Relaxed surfaces of InTeSb2 (P-3m1)

Miller indices refer to the conventional cell with roughly a = 4.2 Å, c = 16.7 Å. A slab's termination, or an adsorbate's site, needn't be the most stable one. Unless it was free, the lattice is the bulk crystal's, which may come from another functional.

A (0001) slab (2 In, 4 Sb and 2 Te atoms), relaxed in LDA with the first 4 atoms held:
8
Lattice="4.2319 0 0 -2.116 3.665 0 0 0 27.9513" pbc="T T F"
Sb 0 2.443 10.929
Sb 0 0 12.46
Te 2.116 1.222 15.2
In 0 0 16.617
Sb 0 0 7.195
Sb 2.116 1.222 8.718
In 0 0 19.351
Te 0 2.443 20.73
